Relaxed structures from a DFT study of the etch step (*O)SiF3 + MeOH(g) → *OH + SiF3(OCH3)(g) (MeOH breaking the last Si-O back bond; once the site has reacted with 1 HF) on α-quartz SiO2(0001) with 9.7 geminal silanols per nm²

They can include metastable forms, forms that only their symmetry keeps from distorting, and reference structures, such as a clean host or a free molecule. Many lattices were held, and may come from another functional. Learned potentials proposed many of the starting structures, and made any amorphous part.

A slab (1 C, 3 F, 31 H, 83 O and 35 Si atoms), relaxed in r2SCAN+rVV10 with the first 56 atoms held:
153
Lattice="12.8783 0 0 -6.4392 11.153 0 0 0 27.5" pbc="T T F"
O 4.898 0.035 6
H 0.004 0.703 6.009
O 0.299 1.628 6
H 8.283 2.296 6.009
O 8.578 3.221 6
H 3.683 3.89 6.009
O 3.978 4.815 6
H -0.916 5.483 6.009
O -0.621 6.408 6
H 7.363 7.076 6.009
O 7.658 8.001 6
H 2.764 8.669 6.009
O 3.058 9.595 6
H -1.836 10.263 6.009
H 6.634 0.006 6.192
H 2.035 1.599 6.192
H 10.314 3.192 6.192
H 5.714 4.786 6.192
H 1.115 6.379 6.192
H -3.484 7.972 6.192
H 4.794 9.565 6.192
O 7.541 0.274 6.441
O 2.942 1.867 6.441
O -1.658 3.46 6.441
O 6.621 5.053 6.441
O 2.022 6.647 6.441
O -2.578 8.24 6.441
O 5.701 9.833 6.441
Si 4.106 0.968 7.098
Si -0.493 2.562 7.098
Si 7.786 4.155 7.098
Si 3.187 5.748 7.098
Si -1.413 7.341 7.098
Si 6.866 8.935 7.098
Si 2.267 10.528 7.098
O 9.677 0.513 7.697
O 5.077 2.107 7.697
O 0.478 3.7 7.697
O 8.757 5.293 7.697
O 4.157 6.887 7.697
O -0.442 8.48 7.697
O -5.042 10.073 7.697
O -0.869 1.538 8.291
O 7.41 3.131 8.291
O 2.81 4.724 8.291
O -1.789 6.317 8.291
O 6.49 7.911 8.291
O 1.891 9.504 8.291
O -2.709 11.097 8.291
Si 10.744 0.739 8.89
Si 6.144 2.333 8.89
Si 1.545 3.926 8.89
Si -3.054 5.519 8.89
Si 5.225 7.113 8.89
Si 0.625 8.706 8.89
Si -3.974 10.299 8.89
O 4.792 10.463 9.449
O 6.53 0.907 9.546
O 2.017 2.495 9.46
O 10.312 4.105 9.489
O 5.733 5.706 9.48
O 1.107 7.288 9.481
O -3.475 8.883 9.469
O 10.077 1.578 10.099
O 5.489 3.188 10.093
O 0.896 4.758 10.111
O 9.141 6.369 10.094
O 4.496 7.929 10.071
O -0.077 9.531 10.099
O -4.639 11.129 10.099
Si 4.463 9.431 10.648
Si 1.757 1.473 10.684
Si 10.063 3.074 10.708
Si 5.476 4.679 10.697
Si 0.871 6.258 10.702
Si -3.73 7.871 10.706
Si -0.148 11.005 10.752
O 0.303 1.677 11.347
O 2.991 9.696 11.251
O 8.619 3.298 11.396
O 4.027 4.88 11.377
O -0.563 6.443 11.411
O 7.725 8.166 11.414
O -1.579 11.148 11.532
O 2.928 1.765 11.772
O -1.666 3.308 11.823
O 6.626 4.93 11.808
O 2.034 6.514 11.798
O -2.536 8.076 11.772
O 5.553 9.615 11.806
O 7.435 0.097 11.865
Si 2.352 10.595 12.431
Si 4.177 1.082 12.508
Si -0.393 2.576 12.491
Si 7.915 4.249 12.494
Si 3.325 5.832 12.474
Si -1.26 7.422 12.496
Si 6.929 9.104 12.475
O 9.825 0.577 12.912
O -5.061 10.373 12.9
O 5.302 2.144 12.963
O 0.717 3.626 13.02
O 8.973 5.338 13.039
O 4.398 6.914 12.992
O -0.137 8.47 13.009
O 2.045 9.689 13.735
O -0.861 1.727 13.778
O 7.44 3.417 13.796
O 2.861 4.984 13.771
O -1.717 6.601 13.813
O 6.535 8.246 13.801
H -5.069 10.578 13.856
O 3.528 0.558 13.971
F -2.418 9.408 14.114
Si 10.713 0.885 14.241
H 2.953 1.304 14.322
Si 6.197 2.506 14.278
Si 1.653 4.035 14.261
Si -2.949 5.679 14.305
Si 5.31 7.31 14.27
Si 0.848 8.749 14.265
O 2.412 2.748 14.948
O 1.582 7.448 14.893
O 6.948 1.239 14.953
O -2.189 4.413 14.973
O 5.98 5.99 14.975
O 4.854 10.757 15.002
H 10.265 3.539 15.134
H 1.148 6.59 15.092
H 4.449 9.877 15.116
H 8.869 1.682 15.23
O 9.824 1.875 15.202
H 6.931 6.09 15.164
H 6.515 0.454 15.325
H 3.31 2.989 15.268
O 5.23 3.316 15.314
H 5.387 4.284 15.315
H -0.224 4.697 15.293
O 0.736 4.883 15.316
O 8.953 6.477 15.347
H 3.406 7.84 15.293
O 4.346 8.109 15.318
Si -2.901 10.295 15.341
O 0.106 9.613 15.437
O -4.486 10.628 15.515
H -3.549 7.213 15.849
H -0.416 9.148 16.1
F 4.508 0.12 16.154
F -2.75 9.041 16.406
H 7.378 9.066 16.452
C -5.286 10.127 16.602
H 6.66 10.685 16.591
H -4.766 10.264 17.552

A slab (1 C, 3 F, 31 H, 83 O and 35 Si atoms), relaxed in r2SCAN+rVV10 with the first 56 atoms held:
153
Lattice="12.8783 0 0 -6.4392 11.153 0 0 0 27.5" pbc="T T F"
O 4.898 0.035 6
H 0.004 0.703 6.009
O 0.299 1.628 6
H 8.283 2.296 6.009
O 8.578 3.221 6
H 3.683 3.89 6.009
O 3.978 4.815 6
H -0.916 5.483 6.009
O -0.621 6.408 6
H 7.363 7.076 6.009
O 7.658 8.001 6
H 2.764 8.669 6.009
O 3.058 9.595 6
H -1.836 10.263 6.009
H 6.634 0.006 6.192
H 2.035 1.599 6.192
H 10.314 3.192 6.192
H 5.714 4.786 6.192
H 1.115 6.379 6.192
H -3.484 7.972 6.192
H 4.794 9.565 6.192
O 7.541 0.274 6.441
O 2.942 1.867 6.441
O -1.658 3.46 6.441
O 6.621 5.053 6.441
O 2.022 6.647 6.441
O -2.578 8.24 6.441
O 5.701 9.833 6.441
Si 4.106 0.968 7.098
Si -0.493 2.562 7.098
Si 7.786 4.155 7.098
Si 3.187 5.748 7.098
Si -1.413 7.341 7.098
Si 6.866 8.935 7.098
Si 2.267 10.528 7.098
O 9.677 0.513 7.697
O 5.077 2.107 7.697
O 0.478 3.7 7.697
O 8.757 5.293 7.697
O 4.157 6.887 7.697
O -0.442 8.48 7.697
O -5.042 10.073 7.697
O -0.869 1.538 8.291
O 7.41 3.131 8.291
O 2.81 4.724 8.291
O -1.789 6.317 8.291
O 6.49 7.911 8.291
O 1.891 9.504 8.291
O -2.709 11.097 8.291
Si 10.744 0.739 8.89
Si 6.144 2.333 8.89
Si 1.545 3.926 8.89
Si -3.054 5.519 8.89
Si 5.225 7.113 8.89
Si 0.625 8.706 8.89
Si -3.974 10.299 8.89
O 6.601 0.912 9.501
O 2.022 2.51 9.493
O 10.306 4.109 9.504
O 5.717 5.697 9.474
O 1.089 7.285 9.488
O -3.481 8.886 9.485
O 4.792 10.465 9.46
O 10.067 1.571 10.094
O 5.464 3.177 10.082
O 0.865 4.765 10.098
O 9.137 6.376 10.091
O 4.513 7.931 10.079
O -0.07 9.534 10.092
O -4.647 11.135 10.095
Si 1.751 1.472 10.707
Si 10.033 3.061 10.705
Si 5.44 4.667 10.686
Si 0.828 6.258 10.707
Si -3.764 7.873 10.713
Si 4.465 9.432 10.659
Si -0.132 11.024 10.703
O 0.283 1.679 11.348
O 2.982 9.671 11.251
O 4.856 0.066 11.386
O 8.567 3.261 11.357
O 3.984 4.88 11.351
O -0.602 6.472 11.428
O 7.681 8.166 11.402
O 2.882 1.727 11.838
O -1.718 3.278 11.847
O 6.586 4.918 11.802
O 1.981 6.504 11.816
O -2.614 8.079 11.832
O 5.542 9.631 11.833
O 7.426 0.09 11.851
Si 2.323 10.561 12.424
Si 4.214 1.077 12.475
Si -0.421 2.567 12.496
Si 7.878 4.219 12.458
Si 3.283 5.815 12.463
Si -1.338 7.405 12.531
Si 6.907 9.079 12.499
O 5.333 2.206 12.826
O 9.81 0.523 12.926
O 8.974 5.299 12.949
O 0.652 3.649 13.029
O 4.347 6.911 12.972
O -5.047 10.308 12.978
O -0.285 8.5 13.087
O 1.978 9.646 13.714
O -0.871 1.688 13.779
O 7.432 3.421 13.793
O 2.833 4.966 13.764
O -1.798 6.554 13.833
O 6.499 8.192 13.804
O 3.898 0.352 13.898
H -5.111 10.525 13.922
Si 10.712 0.83 14.238
Si 6.161 2.494 14.197
H 3.075 0.655 14.306
Si 1.614 4.031 14.268
Si -2.993 5.555 14.261
Si 5.256 7.274 14.261
Si 0.744 8.782 14.296
O 6.878 1.209 14.879
O -2.177 4.311 14.905
O 2.305 2.738 14.974
O 5.885 5.939 14.965
O 1.455 7.513 15.011
F -2.984 8.875 14.979
O 4.875 10.709 15.001
H 6.435 0.365 15.076
H 10.277 3.441 15.098
H 6.852 5.965 15.093
H 1.053 6.625 15.147
H 4.466 9.83 15.119
H 8.853 1.636 15.193
O 9.813 1.802 15.215
H 3.257 2.873 15.162
O 5.176 3.265 15.246
H 5.284 4.239 15.239
H -0.266 4.724 15.242
O 0.691 4.917 15.299
O 8.795 6.172 15.322
H 3.347 7.836 15.27
O 4.291 8.083 15.306
O -0.067 9.685 15.402
O -4.64 10.721 15.726
H 0.464 1.081 16.068
H 9.076 6.401 16.212
Si -3.552 9.643 16.209
H 0.121 9.518 16.329
C 1.025 0.364 16.66
F -2.394 10.315 17.032
F -4.185 8.569 17.18
H -6.102 10.87 17.207
H 1.698 0.895 17.337

A slab (1 C, 3 F, 31 H, 83 O and 35 Si atoms), relaxed in r2SCAN+rVV10 with the first 56 atoms held:
153
Lattice="12.8783 0 0 -6.4392 11.153 0 0 0 27.5" pbc="T T F"
O 4.898 0.035 6
H 0.004 0.703 6.009
O 0.299 1.628 6
H 8.283 2.296 6.009
O 8.578 3.221 6
H 3.683 3.89 6.009
O 3.978 4.815 6
H -0.916 5.483 6.009
O -0.621 6.408 6
H 7.363 7.076 6.009
O 7.658 8.001 6
H 2.764 8.669 6.009
O 3.058 9.595 6
H -1.836 10.263 6.009
H 6.634 0.006 6.192
H 2.035 1.599 6.192
H 10.314 3.192 6.192
H 5.714 4.786 6.192
H 1.115 6.379 6.192
H -3.484 7.972 6.192
H 4.794 9.565 6.192
O 7.541 0.274 6.441
O 2.942 1.867 6.441
O -1.658 3.46 6.441
O 6.621 5.053 6.441
O 2.022 6.647 6.441
O -2.578 8.24 6.441
O 5.701 9.833 6.441
Si 4.106 0.968 7.098
Si -0.493 2.562 7.098
Si 7.786 4.155 7.098
Si 3.187 5.748 7.098
Si -1.413 7.341 7.098
Si 6.866 8.935 7.098
Si 2.267 10.528 7.098
O 9.677 0.513 7.697
O 5.077 2.107 7.697
O 0.478 3.7 7.697
O 8.757 5.293 7.697
O 4.157 6.887 7.697
O -0.442 8.48 7.697
O -5.042 10.073 7.697
O -0.869 1.538 8.291
O 7.41 3.131 8.291
O 2.81 4.724 8.291
O -1.789 6.317 8.291
O 6.49 7.911 8.291
O 1.891 9.504 8.291
O -2.709 11.097 8.291
Si 10.744 0.739 8.89
Si 6.144 2.333 8.89
Si 1.545 3.926 8.89
Si -3.054 5.519 8.89
Si 5.225 7.113 8.89
Si 0.625 8.706 8.89
Si -3.974 10.299 8.89
O -3.491 8.872 9.442
O 6.579 0.905 9.505
O 2.028 2.503 9.481
O 10.306 4.113 9.511
O 5.692 5.69 9.474
O 1.078 7.269 9.457
O 4.806 10.478 9.481
O 10.07 1.578 10.094
O 5.481 3.169 10.099
O 0.896 4.751 10.115
O 9.117 6.375 10.082
O 4.549 7.944 10.096
O -0.051 9.526 10.101
O -4.637 11.125 10.11
Si 1.781 1.474 10.703
Si 10.039 3.066 10.716
Si 5.45 4.661 10.695
Si 0.877 6.256 10.695
Si -3.684 7.874 10.692
Si 4.51 9.443 10.685
Si -0.138 11.015 10.714
O 3.045 9.681 11.314
O 4.847 0.012 11.4
O 0.32 1.676 11.372
O 8.588 3.268 11.392
O 4.007 4.837 11.399
O -0.509 6.406 11.486
O 7.848 8.238 11.515
O 2.075 6.557 11.736
O -2.432 8.068 11.667
O 7.442 0.094 11.839
O 2.911 1.699 11.833
O -1.691 3.286 11.84
O 6.61 4.939 11.784
O 5.634 9.645 11.832
Si 2.344 10.602 12.442
Si 4.152 0.934 12.546
Si -0.398 2.589 12.494
Si 7.881 4.236 12.48
Si 3.31 5.836 12.456
Si -1.259 7.399 12.522
Si 6.937 9.041 12.562
O 9.815 0.595 12.913
O 5.279 2.002 13.014
O 8.961 5.317 12.986
O 4.394 6.896 12.979
O 0.679 3.652 13.055
O -0.217 8.5 13.076
O -5.145 10.333 13.244
H -5.778 11 13.565
O 3.64 0.171 13.848
O -0.833 1.684 13.768
O 7.37 3.43 13.781
O 2.783 5.073 13.778
O -1.777 6.569 13.803
O 6.522 8.097 13.793
O 2.004 9.729 13.76
F -3.11 8.914 14.023
Si 10.72 0.86 14.235
Si 6.165 2.468 14.285
Si 1.588 4.132 14.296
Si -3.029 5.677 14.303
Si 5.259 7.243 14.3
Si 0.747 8.876 14.319
Si -3.642 10.243 14.812
O 4.929 10.702 14.899
O 2.398 2.916 15.045
O -2.287 4.413 14.997
O 5.879 5.926 15.044
O 1.465 7.607 15.035
O 6.974 1.298 15.054
H 3.377 3.065 15.128
H 4.5 9.848 15.103
H 6.658 0.379 15.211
H 2.126 1.445 15.216
O 9.844 1.801 15.246
H 10.185 3.537 15.165
H 6.838 5.981 15.218
H 1.022 6.758 15.23
H 8.88 1.63 15.257
O 5.141 3.298 15.261
H 5.328 4.262 15.308
H -0.329 4.782 15.267
O 0.631 4.954 15.327
H -4.114 7.386 15.312
H 3.349 7.882 15.285
O 4.303 8.1 15.304
O 1.821 0.504 15.438
O 8.86 6.421 15.363
O -0.018 9.859 15.364
F -4.736 9.313 15.625
H -0.959 9.773 15.608
F -2.549 10.244 16.043
H -6.199 11.053 16.628
C 1.137 0.504 16.723
H 0.886 1.542 16.941
H 1.806 0.102 17.482

A slab (1 C, 3 F, 31 H, 83 O and 35 Si atoms), relaxed in r2SCAN+rVV10 with the first 56 atoms held:
153
Lattice="12.8783 0 0 -6.4392 11.153 0 0 0 27.5" pbc="T T F"
O 4.898 0.035 6
H 0.004 0.703 6.009
O 0.299 1.628 6
H 8.283 2.296 6.009
O 8.578 3.221 6
H 3.683 3.89 6.009
O 3.978 4.815 6
H -0.916 5.483 6.009
O -0.621 6.408 6
H 7.363 7.076 6.009
O 7.658 8.001 6
H 2.764 8.669 6.009
O 3.058 9.595 6
H -1.836 10.263 6.009
H 6.634 0.006 6.192
H 2.035 1.599 6.192
H 10.314 3.192 6.192
H 5.714 4.786 6.192
H 1.115 6.379 6.192
H -3.484 7.972 6.192
H 4.794 9.565 6.192
O 7.541 0.274 6.441
O 2.942 1.867 6.441
O -1.658 3.46 6.441
O 6.621 5.053 6.441
O 2.022 6.647 6.441
O -2.578 8.24 6.441
O 5.701 9.833 6.441
Si 4.106 0.968 7.098
Si -0.493 2.562 7.098
Si 7.786 4.155 7.098
Si 3.187 5.748 7.098
Si -1.413 7.341 7.098
Si 6.866 8.935 7.098
Si 2.267 10.528 7.098
O 9.677 0.513 7.697
O 5.077 2.107 7.697
O 0.478 3.7 7.697
O 8.757 5.293 7.697
O 4.157 6.887 7.697
O -0.442 8.48 7.697
O -5.042 10.073 7.697
O -0.869 1.538 8.291
O 7.41 3.131 8.291
O 2.81 4.724 8.291
O -1.789 6.317 8.291
O 6.49 7.911 8.291
O 1.891 9.504 8.291
O -2.709 11.097 8.291
Si 10.744 0.739 8.89
Si 6.144 2.333 8.89
Si 1.545 3.926 8.89
Si -3.054 5.519 8.89
Si 5.225 7.113 8.89
Si 0.625 8.706 8.89
Si -3.974 10.299 8.89
O 6.633 0.913 9.474
O 2.054 2.526 9.518
O 10.32 4.102 9.472
O 5.688 5.691 9.489
O 1.096 7.302 9.531
O -3.488 8.883 9.475
O 4.801 10.47 9.459
O 10.024 1.56 10.071
O 5.476 3.159 10.106
O 0.852 4.768 10.083
O 9.142 6.379 10.096
O 4.508 7.934 10.076
O -0.075 9.549 10.083
O -4.642 11.141 10.096
Si 4.447 9.435 10.647
Si 1.751 1.477 10.712
Si 9.966 3.059 10.655
Si 5.411 4.656 10.7
Si 0.831 6.245 10.731
Si -3.735 7.878 10.717
Si -0.122 11.043 10.684
O 8.492 3.32 11.239
O 2.968 9.693 11.233
O 4.859 0.148 11.325
O 0.26 1.697 11.303
O 3.948 4.815 11.362
O -0.601 6.447 11.446
O 7.741 8.212 11.454
O -1.826 3.233 11.835
O 6.532 4.926 11.835
O -2.558 8.108 11.795
O 5.527 9.629 11.822
O 7.413 0.106 11.855
O 2.831 1.666 11.914
O 1.972 6.431 11.866
Si -0.488 2.585 12.429
Si 7.849 4.211 12.43
Si 2.322 10.584 12.418
Si 4.152 0.962 12.528
Si 3.248 5.695 12.525
Si -1.334 7.382 12.546
Si 6.854 9.039 12.518
O 9.814 0.549 12.906
O 0.511 3.746 12.918
O 8.942 5.273 12.953
O 4.31 6.755 13.085
O -0.289 8.477 13.12
O -5.207 10.363 13.07
O 5.165 2.026 13.186
H -5.835 11.033 13.388
O -0.811 1.632 13.712
O 7.451 3.271 13.667
O 1.997 9.662 13.703
O -2.683 11.082 13.713
O 2.774 4.766 13.775
O -1.857 6.564 13.831
O 6.446 8.12 13.765
Si 10.754 0.786 14.212
Si 1.412 4.037 14.225
Si 6.252 2.424 14.337
Si -3.022 5.523 14.283
Si 5.27 7.17 14.329
Si 0.779 8.789 14.299
F -3.773 8.731 14.391
O -2.104 4.26 14.764
Si -3.538 10.241 14.75
O 4.992 10.628 14.83
O 7.041 1.182 15.013
O 1.844 2.641 14.966
O 6.084 5.965 15.021
O 1.501 7.502 14.957
H 1.155 1.97 15.062
H 10.355 3.442 15.104
H 1.047 6.649 15.143
H 4.577 9.783 15.097
H 6.715 0.272 15.189
H -0.397 4.831 15.208
O 0.569 5.015 15.222
H 5.751 5.058 15.232
H 8.947 1.558 15.275
O 9.913 1.709 15.264
H 7.98 6.132 15.349
H 3.389 7.82 15.339
O 5.561 3.413 15.414
O 4.339 8.042 15.356
O 0.078 9.757 15.413
O 8.936 6.026 15.499
F -4.717 11 15.481
H -0.821 9.586 15.729
F -2.535 10.063 15.999
H 4.856 3.112 16.064
H 2.908 2.62 16.415
O 3.655 2.794 17.017
H 3.888 0.797 17.613
C 3.721 1.793 18.034
H 2.802 1.786 18.627
H 4.557 2.052 18.683

A slab (1 C, 3 F, 31 H, 83 O and 35 Si atoms), relaxed in r2SCAN+rVV10 with the first 56 atoms held:
153
Lattice="12.8783 0 0 -6.4392 11.153 0 0 0 27.5" pbc="T T F"
O 4.898 0.035 6
H 0.004 0.703 6.009
O 0.299 1.628 6
H 8.283 2.296 6.009
O 8.578 3.221 6
H 3.683 3.89 6.009
O 3.978 4.815 6
H -0.916 5.483 6.009
O -0.621 6.408 6
H 7.363 7.076 6.009
O 7.658 8.001 6
H 2.764 8.669 6.009
O 3.058 9.595 6
H -1.836 10.263 6.009
H 6.634 0.006 6.192
H 2.035 1.599 6.192
H 10.314 3.192 6.192
H 5.714 4.786 6.192
H 1.115 6.379 6.192
H -3.484 7.972 6.192
H 4.794 9.565 6.192
O 7.541 0.274 6.441
O 2.942 1.867 6.441
O -1.658 3.46 6.441
O 6.621 5.053 6.441
O 2.022 6.647 6.441
O -2.578 8.24 6.441
O 5.701 9.833 6.441
Si 4.106 0.968 7.098
Si -0.493 2.562 7.098
Si 7.786 4.155 7.098
Si 3.187 5.748 7.098
Si -1.413 7.341 7.098
Si 6.866 8.935 7.098
Si 2.267 10.528 7.098
O 9.677 0.513 7.697
O 5.077 2.107 7.697
O 0.478 3.7 7.697
O 8.757 5.293 7.697
O 4.157 6.887 7.697
O -0.442 8.48 7.697
O -5.042 10.073 7.697
O -0.869 1.538 8.291
O 7.41 3.131 8.291
O 2.81 4.724 8.291
O -1.789 6.317 8.291
O 6.49 7.911 8.291
O 1.891 9.504 8.291
O -2.709 11.097 8.291
Si 10.744 0.739 8.89
Si 6.144 2.333 8.89
Si 1.545 3.926 8.89
Si -3.054 5.519 8.89
Si 5.225 7.113 8.89
Si 0.625 8.706 8.89
Si -3.974 10.299 8.89
O 6.625 0.912 9.476
O 2.061 2.532 9.529
O 10.32 4.1 9.467
O 5.686 5.691 9.488
O 1.098 7.302 9.531
O -3.485 8.884 9.475
O 4.807 10.473 9.463
O 10.018 1.56 10.068
O 5.478 3.16 10.106
O 0.848 4.772 10.08
O 9.145 6.379 10.098
O 4.496 7.931 10.068
O -0.072 9.549 10.086
O -4.64 11.146 10.094
Si 9.962 3.059 10.649
Si 4.439 9.431 10.642
Si 1.758 1.477 10.72
Si 5.411 4.657 10.7
Si 0.833 6.248 10.731
Si -3.735 7.88 10.717
Si -0.122 11.042 10.688
O 8.488 3.327 11.233
O 2.956 9.702 11.212
O 4.861 0.135 11.341
O 0.266 1.709 11.305
O 3.949 4.81 11.367
O 7.737 8.213 11.444
O -0.595 6.461 11.453
O -1.833 3.233 11.83
O 6.533 4.937 11.831
O -2.56 8.112 11.799
O 5.501 9.597 11.833
O 7.416 0.116 11.855
O 2.837 1.655 11.928
O 1.976 6.431 11.865
Si -0.49 2.598 12.421
Si 7.855 4.23 12.42
Si 2.329 10.591 12.406
Si 4.165 0.962 12.542
Si 3.249 5.693 12.527
Si 6.854 9.043 12.513
Si -1.332 7.396 12.552
O 9.829 0.55 12.893
O 0.493 3.778 12.904
O 8.95 5.293 12.937
O -5.221 10.375 13.03
O 4.314 6.75 13.09
O -0.292 8.493 13.135
O 5.186 2.041 13.168
H -5.843 11.012 13.415
O -0.808 1.656 13.714
O 7.464 3.303 13.67
O 2.014 9.662 13.688
O 2.767 4.765 13.778
O -1.855 6.575 13.836
O 6.466 8.11 13.763
O -2.643 11.104 13.757
Si 10.761 0.797 14.203
Si 1.388 4.061 14.216
Si 6.28 2.423 14.318
Si -3.024 5.535 14.275
Si 5.28 7.174 14.325
Si 0.798 8.795 14.296
F -3.709 8.777 14.439
O -2.111 4.269 14.759
Si -3.432 10.266 14.844
O 5.009 10.646 14.827
O 1.519 7.503 14.944
O 7.092 1.174 14.953
H 1.048 2.001 15.003
O 1.763 2.651 14.96
O 6.075 5.96 15.029
H 10.347 3.448 15.091
H 1.055 6.654 15.129
H 4.597 9.797 15.087
H 6.751 0.28 15.177
H 8.943 1.557 15.25
H -0.413 4.864 15.2
O 0.554 5.047 15.212
O 9.91 1.714 15.251
H 5.729 5.065 15.25
H 7.969 6.131 15.339
H 3.401 7.836 15.327
O 4.352 8.054 15.348
O 5.576 3.371 15.433
O 0.131 9.768 15.428
O 8.927 6.035 15.488
F -4.665 10.988 15.51
H -0.746 9.59 15.793
H 4.903 2.903 16.001
H 2.981 2.153 16.08
F -2.449 10.068 16.089
O 3.793 1.867 16.545
C 3.492 1.564 17.908
H 2.777 0.739 17.968
H 4.423 1.26 18.385
H 3.089 2.438 18.43

A slab (1 C, 3 F, 31 H, 83 O and 35 Si atoms), relaxed in r2SCAN+rVV10 with the first 56 atoms held:
153
Lattice="12.8783 0 0 -6.4392 11.153 0 0 0 27.5" pbc="T T F"
O 4.898 0.035 6
H 0.004 0.703 6.009
O 0.299 1.628 6
H 8.283 2.296 6.009
O 8.578 3.221 6
H 3.683 3.89 6.009
O 3.978 4.815 6
H -0.916 5.483 6.009
O -0.621 6.408 6
H 7.363 7.076 6.009
O 7.658 8.001 6
H 2.764 8.669 6.009
O 3.058 9.595 6
H -1.836 10.263 6.009
H 6.634 0.006 6.192
H 2.035 1.599 6.192
H 10.314 3.192 6.192
H 5.714 4.786 6.192
H 1.115 6.379 6.192
H -3.484 7.972 6.192
H 4.794 9.565 6.192
O 7.541 0.274 6.441
O 2.942 1.867 6.441
O -1.658 3.46 6.441
O 6.621 5.053 6.441
O 2.022 6.647 6.441
O -2.578 8.24 6.441
O 5.701 9.833 6.441
Si 4.106 0.968 7.098
Si -0.493 2.562 7.098
Si 7.786 4.155 7.098
Si 3.187 5.748 7.098
Si -1.413 7.341 7.098
Si 6.866 8.935 7.098
Si 2.267 10.528 7.098
O 9.677 0.513 7.697
O 5.077 2.107 7.697
O 0.478 3.7 7.697
O 8.757 5.293 7.697
O 4.157 6.887 7.697
O -0.442 8.48 7.697
O -5.042 10.073 7.697
O -0.869 1.538 8.291
O 7.41 3.131 8.291
O 2.81 4.724 8.291
O -1.789 6.317 8.291
O 6.49 7.911 8.291
O 1.891 9.504 8.291
O -2.709 11.097 8.291
Si 10.744 0.739 8.89
Si 6.144 2.333 8.89
Si 1.545 3.926 8.89
Si -3.054 5.519 8.89
Si 5.225 7.113 8.89
Si 0.625 8.706 8.89
Si -3.974 10.299 8.89
O 6.609 0.908 9.489
O 2.046 2.522 9.512
O 10.297 4.109 9.506
O 5.707 5.692 9.47
O 1.088 7.283 9.482
O -3.479 8.889 9.485
O 4.8 10.469 9.468
O 10.064 1.572 10.091
O 5.472 3.166 10.097
O 0.865 4.765 10.098
O 9.14 6.386 10.092
O 4.498 7.929 10.07
O -0.068 9.53 10.094
O -4.654 11.14 10.087
Si 1.748 1.472 10.709
Si 10.018 3.061 10.707
Si 5.435 4.665 10.686
Si 0.844 6.259 10.706
Si -3.74 7.88 10.72
Si 4.439 9.428 10.651
Si -0.137 11.024 10.691
O 2.954 9.694 11.221
O 4.83 0.068 11.33
O 0.274 1.697 11.326
O 8.549 3.252 11.351
O 3.982 4.861 11.359
O -0.575 6.469 11.447
O 7.733 8.208 11.453
O -1.733 3.288 11.845
O 6.584 4.929 11.79
O 2.009 6.517 11.796
O -2.572 8.094 11.817
O 5.498 9.587 11.849
O 7.394 0.092 11.862
O 2.85 1.665 11.886
Si 2.313 10.58 12.413
Si 4.173 0.976 12.493
Si -0.429 2.584 12.481
Si 7.864 4.214 12.456
Si 3.288 5.808 12.469
Si -1.318 7.398 12.544
Si 6.868 9.066 12.517
O 9.796 0.55 12.899
O 8.969 5.281 12.947
O 5.254 2.058 12.994
O 0.643 3.655 13.026
O 4.367 6.883 12.985
O -5.181 10.38 13.005
O -0.298 8.502 13.136
H -5.746 11.002 13.492
O -0.853 1.653 13.733
O 2.002 9.65 13.697
O 3.824 0.071 13.798
O 7.381 3.412 13.769
O 2.811 4.972 13.763
O -1.818 6.557 13.831
O 6.514 8.147 13.808
Si 10.72 0.813 14.214
Si 6.171 2.46 14.279
Si 1.588 4.051 14.279
Si -3.02 5.569 14.277
Si 5.264 7.24 14.286
Si 0.781 8.796 14.311
F -3.532 8.909 14.636
O -2.245 4.305 14.912
O 4.934 10.66 14.869
O 6.986 1.24 14.957
O 2.283 2.776 15.004
O 5.89 5.904 14.986
O 1.475 7.501 14.978
Si -3.362 10.452 14.958
H 10.229 3.43 15.113
H 1.049 6.63 15.147
H 4.501 9.821 15.116
H 6.653 0.349 15.192
H 8.876 1.587 15.225
O 9.84 1.754 15.224
H 3.239 2.9 15.181
H 6.847 5.924 15.169
O 5.185 3.233 15.316
H 5.305 4.204 15.348
H -0.297 4.741 15.273
O 0.657 4.945 15.289
H -4.092 7.209 15.316
H 3.369 7.816 15.32
O 4.314 8.064 15.323
O 8.855 6.247 15.378
O 0.119 9.793 15.425
F -4.709 11.046 15.483
H -0.652 9.553 15.949
F -2.4 10.422 16.216
H 2.079 2.048 16.849
O 2.448 1.745 17.688
H 0.922 0.335 17.949
C 1.397 1.184 18.457
H 0.623 1.925 18.698
H 1.834 0.83 19.392
